Relaxed surfaces of AuHf (P4/nmm)

Miller indices refer to the conventional cell with roughly a = 3.5 Å, c = 6.4 Å. A slab's termination, or an adsorbate's site, needn't be the most stable one. Unless it was free, the lattice is the bulk crystal's, which may come from another functional.

A (001) slab (4 Au and 4 Hf atoms), relaxed in r2SCAN:
8
Lattice="3.4905 0 0 0 3.4905 0 0 0 26.0419" pbc="T T F"
Au 2.618 2.618 7.488
Hf 0.873 0.873 8.883
Hf 2.618 2.618 10.789
Au 0.873 0.873 12.218
Au 2.618 2.618 13.824
Hf 0.873 0.873 15.253
Hf 2.618 2.618 17.159
Au 0.873 0.873 18.554

A (110) slab (12 Au and 12 Hf atoms), relaxed in r2SCAN:
24
Lattice="4.9364 0 0 0 6.3298 0 0 0 27.3409" pbc="T T F"
Au 2.468 0.886 7.387
Au 0 5.444 7.387
Hf 0 2.116 7.641
Hf 2.468 4.213 7.641
Au 0 0.781 9.995
Hf 2.468 2.223 9.95
Hf 0 4.107 9.95
Au 2.468 5.549 9.995
Au 2.468 0.812 12.441
Hf 0 2.23 12.433
Hf 2.468 4.1 12.433
Au 0 5.518 12.441
Au 0 0.812 14.9
Hf 2.468 2.23 14.908
Hf 0 4.1 14.908
Au 2.468 5.518 14.9
Au 2.468 0.781 17.346
Au 0 5.549 17.346
Hf 0 2.223 17.391
Hf 2.468 4.107 17.391
Hf 2.468 2.116 19.7
Hf 0 4.213 19.7
Au 0 0.886 19.954
Au 2.468 5.444 19.954
